Relaxed crystal structures

SnClF3 (I4mm), relaxed in rev-vdW-DF2:
{"group": "I4mm", "cell": {"a": 4.172, "c": 11.506}, "sites": [["Sn", "2a", 0, 0, 0.0229], ["Cl", "2a", 0, 0, 0.221], ["F", "2a", 0, 0, 0.8579], ["F", "4b", 0, 0.5, 0.0131]]}

TiClF3 (I4mm), relaxed in rev-vdW-DF2:
{"group": "I4mm", "cell": {"a": 3.904, "c": 11.568}, "sites": [["Ti", "2a", 0, 0, 0.0071], ["Cl", "2a", 0, 0, 0.1996], ["F", "2a", 0, 0, 0.853], ["F", "4b", 0, 0.5, 0.0032]]}

SnBrF3 (I4mm), relaxed in rev-vdW-DF2:
{"group": "I4mm", "cell": {"a": 4.183, "c": 12.355}, "sites": [["Sn", "2a", 0, 0, 0.011], ["Br", "2a", 0, 0, 0.2076], ["F", "2a", 0, 0, 0.8568], ["F", "4b", 0, 0.5, -0.0007]]}

GeBrF3 (I4mm), relaxed in rev-vdW-DF2:
{"group": "I4mm", "cell": {"a": 3.886, "c": 12.226}, "sites": [["Ge", "2a", 0, 0, 0.0122], ["Br", "2a", 0, 0, 0.1985], ["F", "2a", 0, 0, 0.8708], ["F", "4b", 0, 0.5, 0.003]]}

SnBrF3 (P4/nmm), relaxed in rev-vdW-DF2:
{"group": "P4/nmm", "origin": 2, "cell": {"a": 4.175, "c": 11.413}, "sites": [["Sn", "2c", 0.25, 0.25, 0.175], ["Br", "2c", 0.25, 0.25, 0.3907], ["F", "2c", 0.25, 0.25, 0.0084], ["F", "4f", 0.75, 0.25, 0.1723]]}

SnBrF3 (P4/mmm), relaxed in rev-vdW-DF2:
{"group": "P4/mmm", "cell": {"a": 4.19, "c": 12.38}, "sites": [["Sn", "1a", 0, 0, 0], ["Sn", "1d", 0.5, 0.5, 0.5], ["Br", "2g", 0, 0, 0.1987], ["F", "2h", 0.5, 0.5, 0.3475], ["F", "2f", 0, 0.5, 0], ["F", "2e", 0, 0.5, 0.5]]}

SbOF3 (P-1), relaxed in rev-vdW-DF2:
{"group": "P-1", "cell": {"a": 5.011, "b": 5.559, "c": 5.838, "alpha": 59, "beta": 92.38, "gamma": 95.32}, "sites": [["Sb", "1a", 0, 0, 0], ["Sb", "1e", 0.5, 0.5, 0], ["O", "2i", 0.2055, 0.2085, 0.1384], ["F", "2i", 0.7042, 0.2828, -0.1305], ["F", "2i", 0.8257, 0.7921, 0.3369], ["F", "2i", 0.6632, 0.2994, 0.3381]]}

TiBrF3 (Cmc21), relaxed in rev-vdW-DF2:
{"group": "Cmc2_1", "cell": {"a": 3.872, "b": 17.498, "c": 5.491}, "sites": [["Ti", "4a", 0, 0.0811, 0.917], ["Br", "4a", 0, 0.1981, 0.1249], ["F", "4a", 0, 0.124, 0.6263], ["F", "4a", 0, 0.0185, 0.2153], ["F", "4a", 0, 0.5686, 0.9224]]}

SnBrF3 (Cmc21), relaxed in rev-vdW-DF2:
{"group": "Cmc2_1", "cell": {"a": 4.085, "b": 17.93, "c": 5.645}, "sites": [["Sn", "4a", 0, 0.0819, 0.917], ["Br", "4a", 0, 0.2012, 0.1281], ["F", "4a", 0, 0.1228, 0.6016], ["F", "4a", 0, 0.019, 0.2309], ["F", "4a", 0, 0.5581, 0.9239]]}
